Relaxed structures from a DFT study of an adlayer of CO on Al/Rh-terminated RhAl(110)

They can include metastable forms and reference structures, such as a clean host or a free molecule. Learned potentials proposed many of the starting structures, and made any amorphous part.

A slab (Al32C10O10Rh32), relaxed in rev-vdW-DF2 with the first 32 atoms held:
84
Lattice="10.3569 0 0 -3.4523 9.7646 0 0 0 22.5" pbc="T T F"
Rh 0.863 1.221 6
Al 3.452 1.221 6
Rh 6.042 1.221 6
Al 8.631 1.221 6
Al 0 3.662 6
Rh 2.589 3.662 6
Al 5.178 3.662 6
Rh 7.768 3.662 6
Rh -0.863 6.103 6
Al 1.726 6.103 6
Rh 4.315 6.103 6
Al 6.905 6.103 6
Al -1.726 8.544 6
Rh 0.863 8.544 6
Al 3.452 8.544 6
Rh 6.042 8.544 6
Al 0 0 8.114
Rh 2.589 0 8.114
Al 5.178 0 8.114
Rh 7.768 0 8.114
Rh -0.863 2.441 8.114
Al 1.726 2.441 8.114
Rh 4.315 2.441 8.114
Al 6.905 2.441 8.114
Al -1.726 4.882 8.114
Rh 0.863 4.882 8.114
Al 3.452 4.882 8.114
Rh 6.042 4.882 8.114
Rh -2.589 7.324 8.114
Al 0 7.324 8.114
Rh 2.589 7.324 8.114
Al 5.179 7.324 8.114
Rh 0.862 1.22 10.197
Al 3.462 1.212 10.208
Al 8.62 1.227 10.216
Al -0.011 3.668 10.208
Rh 2.589 3.661 10.197
Al 5.188 3.654 10.216
Al 1.715 6.109 10.216
Rh 4.315 6.102 10.197
Al 6.915 6.094 10.208
Al -1.717 8.536 10.216
Rh 6.041 8.543 10.197
Al 3.441 8.551 10.208
Rh 6.048 1.23 10.277
Rh 7.76 3.651 10.277
Rh -0.857 6.112 10.278
Rh 0.855 8.533 10.277
Al 1.725 2.439 12.235
Al 3.451 4.881 12.241
Al 5.177 7.322 12.235
Al 6.903 9.763 12.241
Al 8.629 4.88 12.339
Al 1.725 9.763 12.339
Rh 2.562 0.022 12.402
Rh -0.833 2.423 12.401
Rh 4.282 2.455 12.401
Rh 0.888 4.855 12.401
Rh 6.014 4.904 12.402
Rh 2.619 7.305 12.401
Rh 7.734 7.337 12.402
Rh 4.34 9.738 12.401
Al 6.903 2.439 12.517
Al -0.002 7.321 12.517
C 2.323 0.194 14.278
C -0.591 2.256 14.278
C 4.032 2.607 14.278
C 1.118 4.67 14.278
C 5.774 5.076 14.278
C 2.861 7.139 14.278
C 7.484 7.49 14.278
C 4.57 9.553 14.277
C 6.9 2.434 14.578
C -0.005 7.315 14.578
O 2.154 0.313 15.414
O -0.421 2.137 15.414
O 3.856 2.713 15.414
O 1.279 4.54 15.414
O 5.605 5.196 15.414
O 3.031 7.021 15.414
O 7.308 7.596 15.414
O 4.731 9.422 15.414
O 6.898 2.429 15.721
O -0.007 7.311 15.72

A slab (Al32C10O10Rh32), relaxed in rev-vdW-DF2 with the first 32 atoms held:
84
Lattice="10.3569 0 0 -3.4523 9.7646 0 0 0 22.5" pbc="T T F"
Rh 0.863 1.221 6
Al 3.452 1.221 6
Rh 6.042 1.221 6
Al 8.631 1.221 6
Al 0 3.662 6
Rh 2.589 3.662 6
Al 5.178 3.662 6
Rh 7.768 3.662 6
Rh -0.863 6.103 6
Al 1.726 6.103 6
Rh 4.315 6.103 6
Al 6.905 6.103 6
Al -1.726 8.544 6
Rh 0.863 8.544 6
Al 3.452 8.544 6
Rh 6.042 8.544 6
Al 0 0 8.114
Rh 2.589 0 8.114
Al 5.178 0 8.114
Rh 7.768 0 8.114
Rh -0.863 2.441 8.114
Al 1.726 2.441 8.114
Rh 4.315 2.441 8.114
Al 6.905 2.441 8.114
Al -1.726 4.882 8.114
Rh 0.863 4.882 8.114
Al 3.452 4.882 8.114
Rh 6.042 4.882 8.114
Rh -2.589 7.324 8.114
Al 0 7.324 8.114
Rh 2.589 7.324 8.114
Al 5.179 7.324 8.114
Rh 0.868 1.204 10.21
Al 3.452 1.221 10.199
Rh 6.037 1.238 10.21
Al 8.631 1.221 10.209
Al 0.009 3.656 10.22
Rh 2.606 3.663 10.21
Al 5.189 3.677 10.207
Al 1.726 6.103 10.209
Al 6.905 6.103 10.23
Al -1.736 8.529 10.207
Rh 0.846 8.542 10.21
Al 3.444 8.55 10.22
Rh 7.795 3.674 10.261
Rh -0.865 6.074 10.26
Rh 4.318 6.132 10.26
Rh 6.015 8.532 10.261
Al 5.15 0.02 12.254
Al 1.756 2.421 12.255
Al 6.917 2.473 12.281
Al 3.476 4.905 12.281
Al -0.023 7.301 12.281
Al 6.893 9.733 12.281
Rh 2.589 0 12.395
Rh 7.71 0.054 12.404
Rh -0.805 2.387 12.404
Rh 4.316 2.442 12.395
Rh 0.93 4.847 12.404
Rh 6.037 4.879 12.405
Rh -2.584 7.327 12.404
Rh 2.523 7.359 12.404
Al -1.699 4.862 12.512
Al 5.152 7.344 12.512
C 2.599 0.016 14.296
C 7.389 0.371 14.251
C -0.484 2.071 14.251
C 4.311 2.425 14.296
C 1.324 4.651 14.254
C 5.991 4.833 14.3
C -2.537 7.375 14.3
C 2.131 7.554 14.254
C -1.54 4.728 14.565
C 4.995 7.481 14.565
O 2.612 0.035 15.448
O 7.164 0.61 15.36
O -0.258 1.834 15.36
O 4.302 2.405 15.448
O 1.616 4.517 15.365
O 1.84 7.688 15.366
O 5.947 4.783 15.454
O -2.492 7.426 15.454
O -1.41 4.622 15.696
O 4.866 7.588 15.696

A slab (Al32C10O10Rh32), relaxed in rev-vdW-DF2 with the first 32 atoms held:
84
Lattice="10.3569 0 0 -3.4523 9.7646 0 0 0 22.5" pbc="T T F"
Rh 0.863 1.221 6
Al 3.452 1.221 6
Rh 6.042 1.221 6
Al 8.631 1.221 6
Al 0 3.662 6
Rh 2.589 3.662 6
Al 5.178 3.662 6
Rh 7.768 3.662 6
Rh -0.863 6.103 6
Al 1.726 6.103 6
Rh 4.315 6.103 6
Al 6.905 6.103 6
Al -1.726 8.544 6
Rh 0.863 8.544 6
Al 3.452 8.544 6
Rh 6.042 8.544 6
Al 0 0 8.114
Rh 2.589 0 8.114
Al 5.178 0 8.114
Rh 7.768 0 8.114
Rh -0.863 2.441 8.114
Al 1.726 2.441 8.114
Rh 4.315 2.441 8.114
Al 6.905 2.441 8.114
Al -1.726 4.882 8.114
Rh 0.863 4.882 8.114
Al 3.452 4.882 8.114
Rh 6.042 4.882 8.114
Rh -2.589 7.324 8.114
Al 0 7.324 8.114
Rh 2.589 7.324 8.114
Al 5.179 7.324 8.114
Rh 0.846 1.219 10.209
Al 3.444 1.227 10.22
Al 8.62 1.206 10.207
Rh 7.772 3.645 10.21
Al 0 3.662 10.199
Rh 2.585 3.678 10.21
Al 5.178 3.662 10.21
Rh -0.846 6.105 10.21
Al 1.737 6.118 10.207
Al 6.913 6.097 10.22
Al -1.726 8.544 10.209
Al 3.452 8.544 10.23
Rh 6.015 1.209 10.259
Rh 4.342 6.115 10.259
Rh 6.039 8.514 10.26
Rh 0.866 8.574 10.261
Al 6.892 2.412 12.282
Al 1.698 2.462 12.254
Al -1.698 4.861 12.255
Al 3.465 4.912 12.282
Al 0.026 7.346 12.281
Al 6.879 9.742 12.28
Rh 2.519 0.037 12.404
Rh 7.769 0.006 12.404
Rh -0.862 2.44 12.395
Rh 4.261 2.493 12.404
Rh 6.096 4.831 12.404
Rh 0.863 4.884 12.395
Rh -2.519 7.287 12.404
Rh 2.588 7.317 12.404
Al 5.151 0.018 12.512
Al 5.206 7.306 12.511
C 7.797 0.067 14.299
C 2.116 0.233 14.251
C -0.842 2.448 14.295
C 3.946 2.797 14.254
C 6.41 4.527 14.255
C 0.843 4.875 14.295
C -2.117 7.091 14.252
C 2.561 7.256 14.299
C 4.97 0.12 14.564
C 5.387 7.204 14.564
O 1.819 0.366 15.361
O -0.821 2.46 15.448
O 3.723 3.027 15.365
O 6.633 4.296 15.366
O 0.822 4.863 15.448
O -1.82 6.958 15.361
O 7.827 0.128 15.453
O 2.53 7.196 15.453
O 4.827 0.205 15.695
O 5.53 7.119 15.695

A slab (Al32C12O12Rh32), relaxed in rev-vdW-DF2 with the first 32 atoms held:
88
Lattice="10.3569 0 0 -3.4523 9.7646 0 0 0 22.5" pbc="T T F"
Rh 0.863 1.221 6
Al 3.452 1.221 6
Rh 6.042 1.221 6
Al 8.631 1.221 6
Al 0 3.662 6
Rh 2.589 3.662 6
Al 5.178 3.662 6
Rh 7.768 3.662 6
Rh -0.863 6.103 6
Al 1.726 6.103 6
Rh 4.315 6.103 6
Al 6.905 6.103 6
Al -1.726 8.544 6
Rh 0.863 8.544 6
Al 3.452 8.544 6
Rh 6.042 8.544 6
Al 0 0 8.114
Rh 2.589 0 8.114
Al 5.178 0 8.114
Rh 7.768 0 8.114
Rh -0.863 2.441 8.114
Al 1.726 2.441 8.114
Rh 4.315 2.441 8.114
Al 6.905 2.441 8.114
Al -1.726 4.882 8.114
Rh 0.863 4.882 8.114
Al 3.452 4.882 8.114
Rh 6.042 4.882 8.114
Rh -2.589 7.324 8.114
Al 0 7.324 8.114
Rh 2.589 7.324 8.114
Al 5.179 7.324 8.114
Rh 0.862 1.219 10.177
Al 3.465 1.208 10.209
Al 8.615 1.229 10.209
Al 5.192 3.65 10.209
Al -0.015 3.67 10.209
Rh 2.588 3.66 10.177
Al 1.711 6.111 10.209
Rh 4.314 6.101 10.177
Al 6.918 6.091 10.209
Al -1.713 8.532 10.209
Rh 6.04 8.542 10.177
Al 3.437 8.552 10.209
Rh 6.04 1.219 10.308
Rh 7.767 3.66 10.308
Rh -0.864 6.101 10.308
Rh 0.862 8.542 10.308
Al 1.724 2.437 12.221
Al 3.45 4.878 12.221
Al 5.176 7.32 12.221
Al 6.902 9.761 12.221
Rh 2.533 0.032 12.379
Rh -0.814 2.399 12.379
Rh 4.26 2.473 12.379
Rh 0.912 4.84 12.379
Rh 5.986 4.915 12.379
Rh 2.639 7.281 12.379
Rh 7.712 7.356 12.379
Rh 4.365 9.722 12.379
Al 6.902 2.438 12.49
Al 8.628 4.879 12.49
Al -0.002 7.32 12.49
Al 1.724 9.761 12.49
C 2.254 0.216 14.247
C -0.547 2.197 14.247
C 3.98 2.657 14.247
C 1.179 4.638 14.247
C 5.707 5.098 14.247
C 2.905 7.079 14.247
C 7.433 7.54 14.247
C 4.631 9.52 14.247
C 6.895 2.427 14.533
C 8.621 4.868 14.534
C -0.01 7.309 14.533
C 1.716 9.75 14.534
O 2.075 0.332 15.383
O -0.378 2.066 15.382
O 3.801 2.773 15.383
O 1.348 4.507 15.383
O 5.527 5.214 15.383
O 3.075 6.949 15.383
O 7.254 7.655 15.383
O 4.801 9.39 15.382
O 6.891 2.421 15.678
O 8.617 4.862 15.679
O -0.014 7.303 15.678
O 1.713 9.744 15.679

A slab (Al32C12O12Rh32), relaxed in rev-vdW-DF2 with the first 32 atoms held:
88
Lattice="10.3569 0 0 -3.4523 9.7646 0 0 0 22.5" pbc="T T F"
Rh 0.863 1.221 6
Al 3.452 1.221 6
Rh 6.042 1.221 6
Al 8.631 1.221 6
Al 0 3.662 6
Rh 2.589 3.662 6
Al 5.178 3.662 6
Rh 7.768 3.662 6
Rh -0.863 6.103 6
Al 1.726 6.103 6
Rh 4.315 6.103 6
Al 6.905 6.103 6
Al -1.726 8.544 6
Rh 0.863 8.544 6
Al 3.452 8.544 6
Rh 6.042 8.544 6
Al 0 0 8.114
Rh 2.589 0 8.114
Al 5.178 0 8.114
Rh 7.768 0 8.114
Rh -0.863 2.441 8.114
Al 1.726 2.441 8.114
Rh 4.315 2.441 8.114
Al 6.905 2.441 8.114
Al -1.726 4.882 8.114
Rh 0.863 4.882 8.114
Al 3.452 4.882 8.114
Rh 6.042 4.882 8.114
Rh -2.589 7.324 8.114
Al 0 7.324 8.114
Rh 2.589 7.324 8.114
Al 5.179 7.324 8.114
Rh 0.866 1.226 10.213
Al 3.452 1.22 10.218
Rh 6.038 1.216 10.213
Al 8.63 1.221 10.198
Al -0.001 3.662 10.218
Al 5.178 3.662 10.198
Rh -0.866 6.098 10.213
Al 1.726 6.103 10.198
Rh 4.319 6.108 10.213
Al 6.904 6.103 10.219
Al -1.726 8.544 10.198
Al 3.453 8.544 10.218
Rh 2.574 3.64 10.255
Rh 7.783 3.683 10.254
Rh 6.026 8.523 10.254
Rh 0.878 8.566 10.255
Al 6.921 2.465 12.251
Al 3.434 4.858 12.251
Al 0.018 7.348 12.251
Al 6.887 9.741 12.251
Rh 2.521 0.034 12.379
Rh 7.714 0.052 12.379
Rh -0.809 2.388 12.38
Rh 4.383 2.408 12.379
Rh 0.809 4.934 12.379
Rh 5.973 4.916 12.379
Rh -2.521 7.291 12.379
Rh 2.643 7.271 12.38
Al 1.763 2.494 12.5
Al 8.593 4.83 12.5
Al 5.215 7.376 12.5
Al 1.688 9.712 12.5
C 2.18 0.146 14.24
C 7.496 0.332 14.242
C -0.592 2.109 14.242
C 4.725 2.296 14.24
C 5.632 5.028 14.241
C 0.592 5.214 14.242
C 2.861 6.992 14.242
C -2.179 7.178 14.24
C 2.065 2.916 14.516
C 8.292 4.408 14.516
C 5.518 7.799 14.516
C 1.387 9.29 14.515
O 1.94 0.177 15.372
O 7.388 0.544 15.373
O -0.483 1.899 15.374
O 4.966 2.265 15.371
O 5.393 5.06 15.372
O 0.484 5.426 15.374
O 2.969 6.78 15.374
O -1.939 7.147 15.371
O 2.267 3.197 15.607
O 8.091 4.128 15.607
O 5.719 8.08 15.607
O 1.186 9.01 15.607

A slab (Al32C13O13Rh32), relaxed in rev-vdW-DF2 with the first 32 atoms held:
90
Lattice="10.3569 0 0 -3.4523 9.7646 0 0 0 22.5" pbc="T T F"
Rh 0.863 1.221 6
Al 3.452 1.221 6
Rh 6.042 1.221 6
Al 8.631 1.221 6
Al 0 3.662 6
Rh 2.589 3.662 6
Al 5.178 3.662 6
Rh 7.768 3.662 6
Rh -0.863 6.103 6
Al 1.726 6.103 6
Rh 4.315 6.103 6
Al 6.905 6.103 6
Al -1.726 8.544 6
Rh 0.863 8.544 6
Al 3.452 8.544 6
Rh 6.042 8.544 6
Al 0 0 8.114
Rh 2.589 0 8.114
Al 5.178 0 8.114
Rh 7.768 0 8.114
Rh -0.863 2.441 8.114
Al 1.726 2.441 8.114
Rh 4.315 2.441 8.114
Al 6.905 2.441 8.114
Al -1.726 4.882 8.114
Rh 0.863 4.882 8.114
Al 3.452 4.882 8.114
Rh 6.042 4.882 8.114
Rh -2.589 7.324 8.114
Al 0 7.324 8.114
Rh 2.589 7.324 8.114
Al 5.179 7.324 8.114
Rh 0.859 1.215 10.174
Al 3.463 1.212 10.203
Al 8.618 1.225 10.201
Al -0.011 3.669 10.203
Rh 2.593 3.667 10.173
Al 5.191 3.658 10.202
Al 1.719 6.113 10.202
Rh 4.328 6.121 10.207
Al 6.912 6.098 10.208
Al -1.718 8.534 10.201
Al 3.445 8.549 10.209
Rh 6.029 8.526 10.209
Rh 6.034 1.226 10.29
Rh 7.774 3.658 10.292
Rh -0.856 6.097 10.29
Rh 0.857 8.549 10.292
Al 1.725 2.44 12.208
Al 3.461 4.895 12.223
Al 6.894 9.75 12.226
Rh 2.532 0.042 12.368
Rh -0.805 2.401 12.368
Rh 4.255 2.478 12.368
Rh 0.918 4.838 12.368
Rh 6.007 4.894 12.357
Rh 2.612 7.295 12.357
Rh 7.751 7.349 12.355
Rh 4.345 9.757 12.355
Al 5.169 0.005 12.475
Al 6.903 2.443 12.469
Al -1.718 4.875 12.475
Al 0.002 7.323 12.469
Al 5.181 7.327 12.506
C 7.946 0.035 14.238
C 2.249 0.265 14.231
C -0.501 2.208 14.232
C 3.94 2.659 14.23
C 1.193 4.602 14.231
C 5.819 4.868 14.237
C 2.651 7.109 14.237
C -2.615 7.503 14.238
C 5.115 0.031 14.521
C 6.891 2.453 14.511
C -1.676 4.833 14.521
C 0.016 7.315 14.511
C 5.196 7.348 14.591
O 8.062 0.101 15.388
O 2.077 0.41 15.364
O -0.307 2.095 15.364
O 3.74 2.763 15.363
O 1.356 4.447 15.363
O 5.676 4.809 15.384
O 2.642 6.954 15.384
O -2.592 7.635 15.388
O 5.073 0.055 15.665
O 6.879 2.46 15.654
O -1.639 4.801 15.665
O 0.027 7.307 15.654
O 5.202 7.356 15.729

A slab (Al32C13O13Rh32), relaxed in rev-vdW-DF2 with the first 32 atoms held:
90
Lattice="10.3569 0 0 -3.4523 9.7646 0 0 0 22.5" pbc="T T F"
Rh 0.863 1.221 6
Al 3.452 1.221 6
Rh 6.042 1.221 6
Al 8.631 1.221 6
Al 0 3.662 6
Rh 2.589 3.662 6
Al 5.178 3.662 6
Rh 7.768 3.662 6
Rh -0.863 6.103 6
Al 1.726 6.103 6
Rh 4.315 6.103 6
Al 6.905 6.103 6
Al -1.726 8.544 6
Rh 0.863 8.544 6
Al 3.452 8.544 6
Rh 6.042 8.544 6
Al 0 0 8.114
Rh 2.589 0 8.114
Al 5.178 0 8.114
Rh 7.768 0 8.114
Rh -0.863 2.441 8.114
Al 1.726 2.441 8.114
Rh 4.315 2.441 8.114
Al 6.905 2.441 8.114
Al -1.726 4.882 8.114
Rh 0.863 4.882 8.114
Al 3.452 4.882 8.114
Rh 6.042 4.882 8.114
Rh -2.589 7.324 8.114
Al 0 7.324 8.114
Rh 2.589 7.324 8.114
Al 5.179 7.324 8.114
Rh 0.866 1.226 10.208
Al 3.445 1.231 10.214
Rh 6.031 1.217 10.206
Al 8.625 1.214 10.188
Al 0.012 3.659 10.214
Al 5.175 3.669 10.203
Rh 7.793 3.672 10.235
Rh -0.863 6.091 10.206
Al 1.734 6.102 10.203
Al 6.908 6.096 10.209
Al -1.731 8.537 10.188
Al 3.445 8.545 10.209
Rh 6.019 8.512 10.25
Rh 0.864 8.572 10.235
Rh 2.591 3.664 10.293
Rh 4.313 6.099 10.261
Al 6.921 2.461 12.239
Al 0.013 7.346 12.239
Al 6.87 9.717 12.231
Rh 2.501 0.006 12.356
Rh 7.698 0.049 12.367
Rh -0.829 2.36 12.356
Rh 4.385 2.42 12.368
Rh 0.82 4.942 12.368
Rh 6.055 4.907 12.359
Rh -2.52 7.275 12.367
Rh 2.609 7.344 12.358
Al 1.759 2.488 12.479
Al 8.63 4.808 12.498
Al 3.452 4.882 12.461
Al 5.196 7.348 12.486
Al 1.656 9.739 12.498
C 2.022 0.031 14.189
C 7.405 0.342 14.219
C -0.649 1.914 14.189
C 4.731 2.423 14.229
C 6.087 5.043 14.246
C 0.709 5.277 14.228
C -2.147 7.098 14.219
C 2.731 7.419 14.245
C 1.879 2.668 14.528
C 8.583 4.33 14.531
C 3.45 4.878 14.501
C 5.514 7.797 14.483
C 1.221 9.529 14.529
O 7.253 0.556 15.345
O 9.751 1.582 15.296
O -1.894 7.029 15.345
O -1.757 9.728 15.297
O 4.983 2.468 15.359
O 6.118 5.161 15.396
O 0.668 5.535 15.356
O 2.834 7.489 15.395
O 8.574 4.029 15.633
O 3.462 4.893 15.645
O 5.732 8.105 15.565
O 0.94 9.415 15.631
O 1.923 2.737 15.67

A slab (Al32C13O13Rh32), relaxed in rev-vdW-DF2 with the first 32 atoms held:
90
Lattice="10.3569 0 0 -3.4523 9.7646 0 0 0 22.5" pbc="T T F"
Rh 0.863 1.221 6
Al 3.452 1.221 6
Rh 6.042 1.221 6
Al 8.631 1.221 6
Al 0 3.662 6
Rh 2.589 3.662 6
Al 5.178 3.662 6
Rh 7.768 3.662 6
Rh -0.863 6.103 6
Al 1.726 6.103 6
Rh 4.315 6.103 6
Al 6.905 6.103 6
Al -1.726 8.544 6
Rh 0.863 8.544 6
Al 3.452 8.544 6
Rh 6.042 8.544 6
Al 0 0 8.114
Rh 2.589 0 8.114
Al 5.178 0 8.114
Rh 7.768 0 8.114
Rh -0.863 2.441 8.114
Al 1.726 2.441 8.114
Rh 4.315 2.441 8.114
Al 6.905 2.441 8.114
Al -1.726 4.882 8.114
Rh 0.863 4.882 8.114
Al 3.452 4.882 8.114
Rh 6.042 4.882 8.114
Rh -2.589 7.324 8.114
Al 0 7.324 8.114
Rh 2.589 7.324 8.114
Al 5.179 7.324 8.114
Rh 0.86 1.216 10.173
Al 3.463 1.213 10.203
Al 8.619 1.224 10.202
Al -0.011 3.67 10.203
Rh 2.593 3.667 10.174
Al 5.191 3.658 10.201
Al 1.718 6.114 10.201
Rh 4.328 6.121 10.21
Al 6.912 6.098 10.208
Al -1.719 8.534 10.202
Al 3.445 8.549 10.208
Rh 6.029 8.526 10.207
Rh 6.035 1.225 10.292
Rh 7.776 3.656 10.289
Rh -0.857 6.098 10.292
Rh 0.855 8.55 10.289
Al 1.727 2.442 12.208
Al 3.463 4.898 12.226
Al 6.896 9.752 12.223
Rh 2.534 0.044 12.368
Rh -0.803 2.404 12.368
Rh 4.257 2.481 12.368
Rh 0.92 4.84 12.368
Rh 6.013 4.889 12.355
Rh 2.605 7.299 12.355
Rh 7.744 7.352 12.357
Rh 4.35 9.752 12.357
Al 5.17 0.007 12.475
Al 6.906 2.439 12.469
Al -1.717 4.877 12.475
Al -0.003 7.324 12.469
Al 5.175 7.319 12.505
C 7.992 0.009 14.238
C 2.258 0.28 14.231
C -0.488 2.222 14.231
C 3.953 2.675 14.231
C 1.205 4.619 14.231
C 5.871 4.843 14.239
C 2.609 7.15 14.239
C -2.656 7.538 14.238
C 5.126 0.052 14.52
C 6.921 2.425 14.51
C -1.659 4.85 14.52
C -0.021 7.334 14.51
C 5.155 7.29 14.589
O 8.136 0.064 15.384
O 2.093 0.434 15.363
O -0.288 2.118 15.363
O 3.759 2.79 15.364
O 1.377 4.474 15.364
O 5.759 4.776 15.388
O 2.583 7.022 15.388
O -2.651 7.692 15.384
O 5.088 0.086 15.664
O 6.936 2.415 15.654
O -1.614 4.825 15.664
O -0.035 7.344 15.654
O 5.143 7.273 15.727

A slab (Al32C13O13Rh32), relaxed in rev-vdW-DF2 with the first 32 atoms held:
90
Lattice="10.3569 0 0 -3.4523 9.7646 0 0 0 22.5" pbc="T T F"
Rh 0.863 1.221 6
Al 3.452 1.221 6
Rh 6.042 1.221 6
Al 8.631 1.221 6
Al 0 3.662 6
Rh 2.589 3.662 6
Al 5.178 3.662 6
Rh 7.768 3.662 6
Rh -0.863 6.103 6
Al 1.726 6.103 6
Rh 4.315 6.103 6
Al 6.905 6.103 6
Al -1.726 8.544 6
Rh 0.863 8.544 6
Al 3.452 8.544 6
Rh 6.042 8.544 6
Al 0 0 8.114
Rh 2.589 0 8.114
Al 5.178 0 8.114
Rh 7.768 0 8.114
Rh -0.863 2.441 8.114
Al 1.726 2.441 8.114
Rh 4.315 2.441 8.114
Al 6.905 2.441 8.114
Al -1.726 4.882 8.114
Rh 0.863 4.882 8.114
Al 3.452 4.882 8.114
Rh 6.042 4.882 8.114
Rh -2.589 7.324 8.114
Al 0 7.324 8.114
Rh 2.589 7.324 8.114
Al 5.179 7.324 8.114
Rh 0.855 1.212 10.175
Al 3.446 1.217 10.199
Rh 6.014 1.216 10.229
Al 8.622 1.217 10.188
Al 0.012 3.672 10.199
Rh 2.609 3.685 10.2
Al 5.182 3.672 10.204
Rh 7.804 3.667 10.23
Al 1.734 6.115 10.213
Al 6.91 6.091 10.212
Al -1.727 8.528 10.202
Al 3.442 8.549 10.212
Rh 6.013 8.524 10.234
Rh -0.846 6.099 10.279
Rh 4.329 6.1 10.283
Rh 0.844 8.556 10.277
Al 1.726 2.446 12.199
Al 6.911 2.431 12.232
Al 6.864 9.734 12.24
Rh 2.487 0.02 12.366
Rh 7.747 0.071 12.377
Rh -0.809 2.407 12.352
Rh 4.257 2.446 12.354
Rh 6.094 4.8 12.379
Rh 0.94 4.85 12.367
Rh 7.74 7.295 12.355
Rh 2.59 7.369 12.351
Al 5.128 0.019 12.486
Al -1.668 4.868 12.475
Al 3.505 4.935 12.497
Al -0.005 7.325 12.463
Al 5.18 7.325 12.484
C 2.061 0.059 14.214
C 7.62 0.465 14.228
C -0.443 2.169 14.201
C 3.774 2.494 14.188
C 6.259 4.213 14.178
C 1.172 4.68 14.24
C 7.662 7.151 14.238
C 2.558 7.441 14.238
C 4.922 0.104 14.538
C -1.53 4.705 14.524
C 3.834 5.145 14.54
C -0.057 7.292 14.507
C 5.19 7.7 14.502
O 6.31 3.761 15.246
O 1.798 0.051 15.339
O 7.585 0.766 15.344
O -0.205 2.006 15.319
O 3.416 2.498 15.289
O 1.282 4.561 15.385
O 7.621 7.048 15.389
O 2.557 7.488 15.395
O 5.182 7.931 15.623
O 4.76 0.174 15.667
O -1.422 4.58 15.655
O 4.033 5.237 15.663
O -0.089 7.276 15.65

A slab (Al32C14O14Rh32), relaxed in rev-vdW-DF2 with the first 32 atoms held:
92
Lattice="10.3569 0 0 -3.4523 9.7646 0 0 0 22.5" pbc="T T F"
Rh 0.863 1.221 6
Al 3.452 1.221 6
Rh 6.042 1.221 6
Al 8.631 1.221 6
Al 0 3.662 6
Rh 2.589 3.662 6
Al 5.178 3.662 6
Rh 7.768 3.662 6
Rh -0.863 6.103 6
Al 1.726 6.103 6
Rh 4.315 6.103 6
Al 6.905 6.103 6
Al -1.726 8.544 6
Rh 0.863 8.544 6
Al 3.452 8.544 6
Rh 6.042 8.544 6
Al 0 0 8.114
Rh 2.589 0 8.114
Al 5.178 0 8.114
Rh 7.768 0 8.114
Rh -0.863 2.441 8.114
Al 1.726 2.441 8.114
Rh 4.315 2.441 8.114
Al 6.905 2.441 8.114
Al -1.726 4.882 8.114
Rh 0.863 4.882 8.114
Al 3.452 4.882 8.114
Rh 6.042 4.882 8.114
Rh -2.589 7.324 8.114
Al 0 7.324 8.114
Rh 2.589 7.324 8.114
Al 5.179 7.324 8.114
Rh 0.864 1.221 10.171
Al 3.462 1.218 10.196
Al 8.622 1.223 10.196
Al -0.006 3.67 10.196
Rh 2.604 3.683 10.204
Al 5.187 3.659 10.201
Al 1.721 6.11 10.201
Al 6.908 6.096 10.202
Al -1.721 8.537 10.196
Al 3.445 8.545 10.202
Rh 6.027 8.523 10.202
Rh 6.043 1.22 10.275
Rh 7.784 3.65 10.27
Rh -0.865 6.104 10.275
Rh 4.315 6.102 10.253
Rh 0.847 8.556 10.27
Al 1.737 2.457 12.214
Al 6.897 9.754 12.212
Rh 4.28 2.451 12.346
Rh 0.884 4.853 12.346
Rh 6.059 4.865 12.329
Rh 2.567 7.335 12.329
Rh 7.74 7.359 12.347
Rh 4.358 9.75 12.347
Rh 2.531 0.046 12.358
Rh -0.801 2.401 12.359
Al 5.169 0.012 12.465
Al 6.919 2.426 12.464
Al -1.712 4.878 12.465
Al 3.464 4.899 12.46
Al -0.019 7.332 12.464
Al 5.161 7.299 12.458
C 2.23 0.275 14.217
C -0.485 2.195 14.218
C 4.088 2.472 14.227
C 0.967 4.678 14.227
C 6.107 4.81 14.215
C 2.499 7.362 14.215
C 7.624 7.579 14.222
C 4.603 9.715 14.223
C 5.153 0.064 14.514
C 6.981 2.361 14.51
C -1.658 4.88 14.515
C 3.506 4.959 14.514
C 5.092 7.202 14.507
C -0.101 7.37 14.51
O 2.049 0.414 15.349
O -0.296 2.072 15.35
O 3.95 2.434 15.375
O 0.977 4.537 15.375
O 6.12 4.782 15.372
O 2.468 7.365 15.372
O 7.596 7.752 15.365
O 4.775 9.745 15.366
O 5.067 7.166 15.647
O 5.136 0.099 15.657
O 7.035 2.318 15.652
O -1.619 4.876 15.657
O 3.523 4.983 15.654
O -0.161 7.407 15.652
